Relaxed structures from a DFT study of a Si dangling bond (backed by two N and one O) near the interface of Si2N2O on Si(001)

They can include metastable forms and reference structures, such as a clean host or a free molecule. Learned potentials proposed many of the starting structures, and made any amorphous part.

A periodic cell (H15N100O50Si322, charge -1), relaxed in HSE06:
487
Lattice="11.5491 11.5491 0 -11.5491 11.5491 0 -0.0578 0.2343 28.0609" pbc="T T T"
O -4.204 7.484 0.091
O 7.342 7.502 0.102
N -0.22 0.226 0.165
N -0.219 11.774 0.163
N -8.041 14.873 0.37
N 3.508 14.875 0.373
Si -2.041 3.909 0.728
Si -5.002 11.5 0.665
Si 6.544 11.499 0.675
Si -2.041 15.46 0.729
Si -5.663 7.632 0.855
Si 5.881 7.637 0.861
Si 1.363 7.762 0.909
Si -10.167 11.882 0.89
Si 1.379 11.882 0.889
Si -6.445 15.241 0.938
Si 5.101 15.241 0.943
Si 1.365 19.311 0.908
Si -1.073 7.806 1.014
Si -1.843 11.652 0.972
Si 9.706 11.651 0.978
Si -1.071 19.356 1.015
Si 2.083 4.017 1.139
Si 2.081 15.568 1.141
Si -9.653 9.806 2.04
Si 1.895 9.807 2.04
Si -1.923 5.866 2.095
Si -5.587 9.651 2.087
Si 5.959 9.652 2.097
Si -5.73 13.356 2.122
Si 5.817 13.357 2.126
Si -1.923 17.416 2.096
Si 5.588 5.713 2.191
Si 5.588 17.263 2.192
Si -2.016 2.06 2.255
Si -1.79 9.684 2.255
Si -2.015 13.609 2.254
Si -1.79 21.231 2.258
Si 1.677 2.083 2.412
Si 1.923 5.977 2.367
Si 1.675 13.633 2.412
Si 1.923 17.527 2.368
Si -7.648 9.76 3.375
Si 3.897 9.761 3.379
Si -3.906 5.814 3.454
Si -7.74 13.463 3.488
Si 3.806 13.463 3.491
Si -3.905 17.364 3.453
Si -0.071 5.774 3.604
Si -3.765 9.62 3.565
Si 7.784 9.62 3.569
Si 0.093 9.749 3.619
Si -3.916 13.54 3.596
Si 7.632 13.54 3.599
Si -0.071 17.325 3.605
Si 0.095 21.298 3.62
Si -0.183 2.041 3.746
Si 3.827 5.93 3.692
Si -0.184 13.59 3.746
Si 3.827 17.48 3.693
Si -3.875 3.939 4.904
Si -3.867 7.708 4.913
Si -0.015 7.766 4.918
Si -7.684 7.9 4.915
Si 3.865 7.899 4.916
Si -7.72 11.592 4.887
Si -3.849 11.581 4.911
Si 3.827 11.593 4.891
Si 7.7 11.581 4.914
Si -7.715 15.43 4.868
Si 3.834 15.43 4.869
Si -3.875 15.487 4.902
Si -3.867 19.256 4.915
Si -0.015 19.315 4.92
Si -0.034 0.076 5.016
Si -0.034 11.625 5.016
Si -0.069 3.946 5.053
Si -0.069 15.495 5.053
Si -2.004 3.937 6.341
Si 1.932 3.894 6.273
Si -5.781 7.804 6.299
Si -1.946 7.751 6.297
Si 1.923 7.786 6.274
Si 5.767 7.803 6.3
Si -9.622 11.62 6.299
Si -5.791 11.611 6.256
Si -1.97 11.595 6.335
Si 1.926 11.62 6.301
Si 5.757 11.61 6.257
Si 9.58 11.595 6.336
Si 1.931 15.443 6.273
Si -5.805 15.485 6.25
Si -2.004 15.486 6.34
Si 5.743 15.486 6.251
Si -1.945 19.3 6.298
Si 1.924 19.336 6.274
Si 1.939 5.827 7.613
Si 5.735 5.842 7.638
Si -5.788 13.558 7.611
Si 5.761 13.559 7.611
Si 1.939 17.376 7.613
Si 5.735 17.392 7.637
Si -1.963 5.842 7.691
Si -9.651 9.699 7.659
Si -5.787 9.725 7.665
Si -1.972 9.677 7.686
Si 1.898 9.698 7.659
Si 5.761 9.724 7.665
Si 9.577 9.676 7.687
Si -9.625 13.546 7.654
Si -1.968 13.544 7.668
Si 1.923 13.546 7.655
Si 9.582 13.544 7.668
Si -1.963 17.391 7.692
Si -0.018 2 8.998
Si -3.9 5.835 9.028
Si 0.01 5.8 8.983
Si 3.823 5.818 9.015
Si -7.72 9.717 9.02
Si -0.021 9.691 9.022
Si 3.829 9.715 9.021
Si -0.019 13.55 8.998
Si -7.701 13.572 8.996
Si -3.892 13.555 9.015
Si 3.847 13.573 8.995
Si 7.657 13.555 9.015
Si 0.01 17.349 8.983
Si -3.9 17.382 9.028
Si 3.823 17.368 9.014
Si -0.02 21.24 9.022
Si -3.892 9.722 9.055
Si 7.657 9.72 9.055
Si 0.004 7.721 10.323
Si 3.825 7.755 10.333
Si 0.004 19.27 10.323
Si 3.826 19.306 10.331
Si -0.018 0.094 10.365
Si -0.007 3.899 10.399
Si -3.905 7.765 10.359
Si 7.643 7.764 10.36
Si -0.02 11.643 10.365
Si -7.712 11.676 10.369
Si -3.89 11.668 10.41
Si 3.836 11.675 10.367
Si 7.659 11.667 10.408
Si -0.007 15.448 10.4
Si -7.733 15.454 10.419
Si -3.889 15.451 10.415
Si 3.816 15.455 10.417
Si 7.66 15.452 10.413
Si -1.936 7.729 11.636
Si -1.937 19.275 11.636
Si -5.829 7.729 11.708
Si 5.72 7.725 11.71
Si 1.917 7.758 11.693
Si -9.637 11.713 11.724
Si -1.937 11.655 11.73
Si 1.911 11.713 11.722
Si 9.613 11.654 11.727
Si 1.918 19.309 11.692
Si -1.939 3.893 11.763
Si 1.893 3.897 11.816
Si -5.822 11.679 11.776
Si 5.726 11.677 11.773
Si -5.817 15.43 11.794
Si -1.939 15.44 11.765
Si 1.893 15.447 11.816
Si 5.732 15.432 11.792
Si -1.925 9.655 12.949
Si -1.925 21.202 12.946
Si -9.644 9.741 12.954
Si -5.854 9.678 12.99
Si 1.904 9.742 12.951
Si 5.694 9.677 12.988
Si -1.976 5.86 13.059
Si 1.921 5.871 13.115
Si -5.804 17.365 13.117
Si -1.976 17.408 13.06
Si 1.922 17.423 13.113
Si 5.743 17.368 13.113
Si -1.896 1.981 13.178
Si -1.897 13.53 13.183
Si -9.66 13.544 13.265
Si 1.885 13.544 13.263
Si -5.83 13.559 13.259
Si 5.717 13.559 13.254
Si -3.882 9.546 14.207
Si 7.667 9.542 14.204
Si -7.778 9.697 14.339
Si 3.77 9.697 14.336
Si 0 9.827 14.278
Si -0.003 21.372 14.278
Si -0.057 5.993 14.387
Si -0.055 17.542 14.385
Si -3.878 5.782 14.465
Si 3.849 5.798 14.511
Si -3.82 13.489 14.534
Si 7.729 13.489 14.525
Si -3.875 17.321 14.47
Si 3.85 17.352 14.508
Si -0.036 2.038 14.69
Si -7.761 13.534 14.712
Si 3.786 13.531 14.706
Si -0.035 13.589 14.693
Si -3.892 11.365 15.6
Si 7.655 11.365 15.592
Si -3.952 7.754 15.731
Si 3.771 7.804 15.717
Si -0.024 7.999 15.665
Si -3.951 19.299 15.727
Si 3.774 19.355 15.722
Si -0.027 19.545 15.668
Si -0.002 4.191 15.846
Si -0.004 15.744 15.846
Si -3.741 3.894 15.897
Si -7.753 11.436 15.912
Si 3.792 11.436 15.91
Si -0.114 11.491 15.943
Si -3.741 15.439 15.912
Si -0.114 23.038 15.941
Si 3.814 4.002 16.091
Si 3.803 15.55 16.081
Si -1.996 8.226 16.908
Si -5.706 10.697 16.909
Si 5.841 10.685 16.894
Si -2 19.765 16.912
Si 1.849 7.863 17.084
Si -5.899 8.181 17.062
Si 5.649 8.171 17.054
Si 1.848 19.41 17.083
Si -2.184 11.125 17.177
Si 9.361 11.114 17.165
Si 5.889 15.213 17.228
Si -1.825 4.428 17.307
Si 1.798 4.639 17.323
Si -9.724 11.097 17.259
Si 1.825 11.101 17.264
Si -5.652 15.21 17.258
Si -1.82 15.967 17.318
Si 1.794 16.185 17.327
N 1.683 6.299 18.023
N 1.903 9.441 17.98
N -2.446 9.587 18.043
N 9.095 9.585 18.044
O -2.251 12.544 18.01
O 9.283 12.546 18.005
N 1.684 17.848 18.024
N 1.901 20.989 17.979
H -1.506 3.352 18.266
N 6.082 13.738 18.258
N -5.461 13.75 18.27
H -1.458 14.889 18.253
O -6.231 7.25 18.415
O 5.318 7.253 18.409
O 1.479 3.49 18.472
Si -1.779 6.587 18.459
O 1.498 15.038 18.478
Si -1.785 18.127 18.467
N -9.622 12.197 18.603
N 1.935 12.201 18.607
N -5.238 16.24 18.632
N 6.295 16.232 18.623
Si 6.15 12.041 18.727
Si -5.38 12.064 18.74
N -3.288 7.16 19.08
N -3.289 18.703 19.097
Si 1.72 2.199 19.413
Si 5.502 5.972 19.419
Si 1.716 13.749 19.433
Si 5.49 17.519 19.421
Si 8.298 8.847 19.476
Si -3.246 8.855 19.473
Si -2.692 13.032 19.499
Si 8.843 13.007 19.485
Si -4.857 14.816 19.532
Si 6.631 14.804 19.507
N -0.528 7.036 19.639
N -6.685 11.22 19.603
N 4.856 11.211 19.604
N -0.527 18.601 19.632
Si 1.117 6.551 19.681
Si 1.657 9.449 19.687
Si -8.229 11.89 19.704
Si 3.312 11.889 19.712
Si 1.113 18.104 19.679
Si 1.66 21.002 19.686
H -3.65 6.681 19.897
O -4.732 9.385 19.918
O 6.817 9.397 19.923
N -4.041 12.024 19.868
N 7.491 12.031 19.875
N -3.26 14.579 19.933
H -3.633 18.214 19.919
N 4.103 5.13 19.983
O 0.082 9.64 20.03
N -8.194 13.597 19.951
N 3.367 13.595 19.963
N 8.235 14.565 19.962
N 4.098 16.678 19.997
O 0.085 21.202 20.035
N 2.109 7.903 20.336
N 2.109 19.455 20.334
O -1.406 12.694 20.427
O 10.117 12.723 20.442
N -9.018 10.624 20.605
N 2.525 10.62 20.61
Si -7.43 14.957 20.636
Si -0.705 8.391 20.719
Si 4.103 14.959 20.661
Si -0.702 19.948 20.716
N 1.345 5.308 20.781
O -5.29 6.472 20.823
O 6.241 6.501 20.816
Si -6.017 10.029 20.752
Si 5.515 10.015 20.752
O -5.861 14.629 20.816
O 5.697 14.666 20.841
N 1.331 16.863 20.78
N 0.802 2.49 20.93
N -2.321 8.781 20.937
N 0.802 14.022 20.935
N -2.318 20.349 20.935
Si 3.005 5.467 21.236
Si 2.984 17.015 21.242
N -6.815 8.601 21.431
N 4.725 8.605 21.44
Si -0.706 2.069 21.587
Si -4.025 11.92 21.59
Si 7.493 11.888 21.591
Si -0.753 13.641 21.574
Si -3.118 3.261 21.676
O -1.47 15.078 21.742
O -1.51 3.493 21.782
Si 1.348 3.895 21.782
Si 3.079 8.131 21.802
Si -3.18 15.079 21.764
Si 1.309 15.442 21.778
Si 3.085 19.681 21.796
N 3.064 3.871 21.865
N 3.037 15.423 21.871
N -5.501 11.149 21.984
N 6.026 11.144 21.989
H -3.86 4.432 22.12
Si -5.644 7.454 22.099
Si 5.905 7.454 22.104
O -0.035 8.172 22.185
O -0.037 19.729 22.185
Si -9.112 10.777 22.28
Si 2.417 10.773 22.285
N -2.832 10.968 22.344
N 8.71 10.98 22.339
N 3.07 6.579 22.506
Si -2.866 9.297 22.477
Si 8.683 9.296 22.476
N -3.464 13.325 22.451
N 8.041 13.318 22.485
N 3.068 18.132 22.506
N -4.383 8.473 22.735
N 7.16 8.496 22.728
O -7.916 11.71 22.736
O 3.613 11.711 22.739
O -10.456 11.436 22.834
O 1.08 11.426 22.849
N 2.576 9.248 22.986
N -8.964 9.252 22.98
N -0.792 1.418 23.206
Si -6.39 11.883 23.215
Si 5.131 11.872 23.226
N -0.794 12.985 23.205
H -5.526 14.139 23.252
N 0.805 4.255 23.435
Si -2.417 12.292 23.383
Si 9.142 12.266 23.402
N -6.362 13.589 23.399
N 5.164 13.581 23.392
H 6.038 14.085 23.405
N 0.805 15.819 23.44
N -6.167 6.391 23.466
N 5.382 6.409 23.477
H -4.787 8.85 23.591
H 6.764 8.857 23.594
Si -0.461 8.066 23.745
Si -0.457 19.621 23.746
Si 0.821 1.09 23.883
O -3.602 6.047 23.869
N -1.021 6.489 23.949
N -1.82 9.116 23.915
Si 0.798 12.649 23.873
O -3.599 17.673 23.894
N -1.816 20.683 23.909
Si 3.78 5.981 23.986
N -9.344 13.68 23.96
N 2.195 13.684 23.962
Si 3.775 17.524 23.983
N -1.019 18.054 23.967
Si -7.664 14.165 24.293
Si 3.863 14.157 24.298
N 3.496 4.322 24.434
Si -0.233 5.093 24.424
N 3.495 15.868 24.437
Si -0.242 16.647 24.426
Si -5.022 5.984 24.616
Si 2.177 9.35 24.641
Si -5.017 17.539 24.619
Si 2.189 20.901 24.635
Si 1.896 3.683 24.668
Si 1.887 15.239 24.667
Si -2.343 5.937 24.831
N 0.869 8.202 24.843
N -6.134 11.367 24.818
N 5.411 11.36 24.825
Si -2.346 17.5 24.845
N 0.874 19.765 24.843
H -9.782 10.689 24.933
H 1.744 10.68 24.949
N -3.011 11.582 24.905
N 8.53 11.579 24.905
N -1.675 4.351 25.029
N -1.679 15.915 25.041
H -6.375 10.436 25.13
H 5.191 10.425 25.138
Si -2.335 10.05 25.27
Si 9.207 10.041 25.275
O 6.548 16.046 25.263
O -4.987 16.056 25.264
N 3.202 6.789 25.406
O -10.987 12.264 25.443
O 0.564 12.271 25.441
N 3.203 18.343 25.4
O -8.106 9.302 25.739
O 3.438 9.298 25.739
O -5.109 7.143 25.761
O 6.424 7.135 25.786
N 0.68 5.518 25.869
Si 1.508 6.977 25.87
N 0.682 17.073 25.871
Si 1.508 18.531 25.867
N -7.419 13.635 25.966
N 4.128 13.633 25.97
O -3.449 9.202 26.117
O 8.088 9.197 26.109
Si -6.117 12.544 26.058
Si 5.422 12.538 26.067
N 6.87 13.515 26.145
O -2.642 6.684 26.243
N -4.674 13.519 26.152
N 1.642 3.24 26.337
O -1.128 10.494 26.277
N -1.75 13.296 26.341
N 9.797 13.291 26.333
N 1.642 14.794 26.339
O -2.64 18.239 26.269
O -1.138 22.044 26.28
Si -3.284 12.537 26.361
Si 8.261 12.536 26.37
Si -1.782 3.435 26.457
Si -0.57 12.031 26.532
Si 10.977 12.027 26.538
Si -1.783 14.989 26.46
Si -3.845 7.721 26.597
Si 3.538 7.946 26.649
Si -4.66 15.183 26.61
Si 6.884 15.178 26.613
Si -3.854 19.265 26.605
Si 3.54 19.497 26.645
Si -8.6 13.982 27.143
Si 2.943 13.985 27.146
Si 0.805 4.414 27.254
Si 0.804 15.969 27.255
N -3.169 3.881 27.38
N 1.977 7.665 27.391
N -3.168 15.434 27.388
N 1.981 19.218 27.389
O -6.096 11.686 27.458
O 5.453 11.683 27.464
O -5.75 15.769 27.61
O 5.801 15.768 27.615
N -0.753 3.984 27.704
O -6.849 8.014 27.734
O 4.69 8.023 27.745
H -1.538 8.168 27.664
N -0.751 15.536 27.709
H -1.536 19.727 27.666
O -9.143 12.567 27.793
O 2.407 12.569 27.796
N -3.404 11.844 28.005
N 8.143 11.846 28.008
